Relaxed structures: Fm-3m MgS(100) on Fd-3m MgSc2S4(110)

6 cells of MgS(100) on 1 of MgSc2S4(110), with [011] along [1-10]; the film is strained by +2.6% and −3.2% in the plane and +0.3% along its normal. The learned potential PET-MAD placed the film on the substrate, for up to three pairs of terminations. DFT then relaxed up to 6 Å on each side of the interface, with the rest of the substrate held and the rest of the film rigid, and the same atoms of each slab alone.

The interface (52 Mg, 82 S and 20 Sc atoms), relaxed in r2SCAN+rVV10:
154
Lattice="7.5195 0 0 0 10.6342 0 0 0 50.4" pbc="T T F"
S 3.776 6.367 6.761
S 3.757 1.553 7.098
Sc 3.76 4.106 7.281
Mg 3.76 7.926 8.591
S 1.801 9.395 8.837
S 5.714 9.401 8.842
Sc 2.06 1.17 8.939
Sc 5.458 1.175 8.939
S 1.918 3.827 8.893
S 5.599 3.829 8.899
Mg -0.001 5.178 9.165
S 0.001 1.29 10.491
Sc 0 9.346 10.604
S 3.757 1.477 10.712
Sc 3.76 4.069 10.791
S 3.759 6.582 10.813
S 7.518 6.778 10.851
Mg 3.76 0 12.601
Mg 0 2.659 12.601
S 1.991 4.066 12.601
S 5.529 4.066 12.601
Sc 1.88 6.646 12.601
Sc 5.64 6.646 12.601
S 1.769 9.226 12.601
S 5.751 9.226 12.601
S 3.76 6.568 14.37
S 0 6.725 14.37
Sc 3.76 3.988 14.481
Sc 0 9.305 14.481
S 0 1.251 14.592
S 3.76 1.408 14.592
Sc 1.88 1.329 16.361
Sc 5.64 1.329 16.361
S 1.991 3.909 16.361
S 5.529 3.909 16.361
Mg 0 5.317 16.361
Mg 3.76 7.976 16.361
S 1.769 9.383 16.361
S 5.751 9.383 16.361
S 0 1.251 18.13
S 3.76 1.408 18.13
Sc 3.76 3.988 18.241
Sc 0 9.305 18.241
S 3.76 6.568 18.352
S 0 6.725 18.352
Mg 3.794 10.463 19.974
S 1.952 4.073 20.068
S 5.529 4.075 20.062
Sc 1.879 6.66 20.113
Sc 5.654 6.678 20.132
S 1.763 9.188 20.123
Mg 7.507 2.622 20.157
S 5.849 9.223 20.201
S 3.7 1.397 21.854
Sc 3.718 4.027 21.864
S 3.764 6.563 21.884
S 0.029 6.681 21.929
S 0.177 1.186 22.15
Sc 0.157 9.225 22.216
Sc 5.541 1.141 23.487
S 5.654 3.642 23.467
Sc 2.142 1.217 23.752
S 1.894 3.944 23.915
Mg 4.02 7.98 23.944
Mg 7.137 5.43 23.983
S 1.985 9.399 24.015
S 5.955 9.426 23.998
Sc 3.926 4.039 25.311
S 4.024 1.544 25.411
S 5.143 6.239 25.36
S 3.121 4.081 27.767
S 6.91 4.054 27.842
S 6.881 0.516 27.925
Mg 5.093 5.987 27.894
Mg 4.988 2.177 28.027
S 3.093 7.645 27.96
S 6.946 7.683 28.027
Mg 1.2 2.271 28.142
Mg 1.208 5.899 28.131
Mg 1.249 9.394 28.129
Mg 4.99 9.393 28.112
S 3.052 0.499 28.167
Mg 6.858 4.085 30.528
S 4.999 5.843 30.545
Mg 3.103 0.519 30.646
Mg 6.882 0.528 30.566
S 1.237 2.344 30.63
S 4.999 2.322 30.584
Mg 3.154 4.087 30.626
S 1.264 5.822 30.613
Mg 3.125 7.632 30.551
Mg 6.884 7.63 30.59
S 5.009 9.395 30.641
S 1.224 9.39 30.677
S 3.121 0.537 33.21
S 6.881 0.537 33.21
Mg 1.241 2.309 33.21
Mg 5.001 2.309 33.21
S 3.121 4.082 33.21
S 6.881 4.082 33.21
Mg 1.241 5.854 33.21
Mg 5.001 5.854 33.21
S 3.121 7.627 33.21
S 6.881 7.627 33.21
Mg 1.241 9.399 33.21
Mg 5.001 9.399 33.21
Mg 3.121 0.537 35.809
Mg 6.881 0.537 35.809
S 1.241 2.309 35.809
S 5.001 2.309 35.809
Mg 3.121 4.082 35.809
Mg 6.881 4.082 35.809
S 1.241 5.854 35.809
S 5.001 5.854 35.809
Mg 3.121 7.627 35.809
Mg 6.881 7.627 35.809
S 1.241 9.399 35.809
S 5.001 9.399 35.809
S 3.121 0.537 38.407
S 6.881 0.537 38.407
Mg 1.241 2.309 38.407
Mg 5.001 2.309 38.407
S 3.121 4.082 38.407
S 6.881 4.082 38.407
Mg 1.241 5.854 38.407
Mg 5.001 5.854 38.407
S 3.121 7.627 38.407
S 6.881 7.627 38.407
Mg 1.241 9.399 38.407
Mg 5.001 9.399 38.407
S 1.241 2.307 40.973
S 5 2.307 40.973
S 1.241 5.851 40.973
S 5 5.851 40.973
S 1.241 9.396 40.973
S 5 9.396 40.973
Mg 3.121 0.536 41.054
Mg 6.881 0.536 41.054
Mg 3.121 4.081 41.054
Mg 6.881 4.081 41.054
Mg 3.121 7.625 41.054
Mg 6.881 7.625 41.054
Mg 1.239 2.308 43.482
Mg 4.999 2.308 43.482
Mg 1.239 5.853 43.482
Mg 4.999 5.853 43.482
Mg 1.239 9.398 43.482
Mg 4.999 9.398 43.482
S 3.12 0.534 43.667
S 6.88 0.534 43.667
S 3.12 4.078 43.667
S 6.88 4.078 43.667
S 3.12 7.623 43.667
S 6.88 7.623 43.667

The strained slab of Fm-3m MgS(100) alone (42 Mg and 42 S atoms), relaxed in r2SCAN+rVV10:
84
Lattice="7.5195 0 0 0 10.6342 0 0 0 28.8" pbc="T T F"
S 3.12 0.548 6.53
S 6.88 0.548 6.53
S 3.119 4.093 6.53
S 6.879 4.093 6.53
S 3.12 7.638 6.53
S 6.88 7.637 6.53
Mg 1.24 2.32 6.718
Mg 4.999 2.32 6.718
Mg 1.239 5.865 6.718
Mg 4.999 5.865 6.718
Mg 1.239 9.41 6.718
Mg 4.999 9.409 6.718
Mg 3.119 0.545 9.158
Mg 6.879 0.545 9.158
S 1.239 2.318 9.224
S 4.999 2.318 9.224
Mg 3.119 4.09 9.158
Mg 6.879 4.09 9.158
S 1.239 5.862 9.224
S 4.999 5.862 9.224
Mg 3.12 7.635 9.158
Mg 6.879 7.635 9.158
S 1.24 9.407 9.224
S 4.999 9.407 9.224
S 3.119 0.54 11.802
S 6.879 0.54 11.802
Mg 1.239 2.313 11.802
Mg 4.999 2.313 11.802
S 3.119 4.085 11.802
S 6.879 4.085 11.802
Mg 1.239 5.857 11.802
Mg 4.999 5.857 11.802
S 3.119 7.63 11.802
S 6.879 7.63 11.802
Mg 1.239 9.402 11.802
Mg 4.999 9.402 11.802
Mg 3.119 0.54 14.401
Mg 6.879 0.54 14.401
S 1.239 2.313 14.401
S 4.999 2.313 14.401
Mg 3.119 4.085 14.401
Mg 6.879 4.085 14.401
S 1.239 5.857 14.401
S 4.999 5.857 14.401
Mg 3.119 7.63 14.401
Mg 6.879 7.63 14.401
S 1.239 9.402 14.401
S 4.999 9.402 14.401
S 3.119 0.54 16.999
S 6.879 0.54 16.999
Mg 1.239 2.313 16.999
Mg 4.999 2.313 16.999
S 3.119 4.085 16.999
S 6.879 4.085 16.999
Mg 1.239 5.857 16.999
Mg 4.999 5.857 16.999
S 3.119 7.63 16.999
S 6.879 7.63 16.999
Mg 1.239 9.402 16.999
Mg 4.999 9.402 16.999
Mg 3.119 0.539 19.646
Mg 6.879 0.539 19.646
S 1.239 2.31 19.565
S 4.998 2.31 19.565
Mg 3.119 4.084 19.646
Mg 6.879 4.084 19.646
S 1.239 5.854 19.565
S 4.998 5.854 19.565
Mg 3.119 7.628 19.646
Mg 6.879 7.628 19.646
S 1.239 9.399 19.565
S 4.998 9.399 19.565
Mg 1.237 2.311 22.074
Mg 4.997 2.311 22.074
Mg 1.237 5.856 22.074
Mg 4.997 5.856 22.074
Mg 1.237 9.401 22.074
Mg 4.997 9.401 22.074
S 3.118 0.537 22.259
S 6.878 0.537 22.259
S 3.118 4.082 22.259
S 6.878 4.082 22.259
S 3.118 7.626 22.259
S 6.878 7.626 22.259
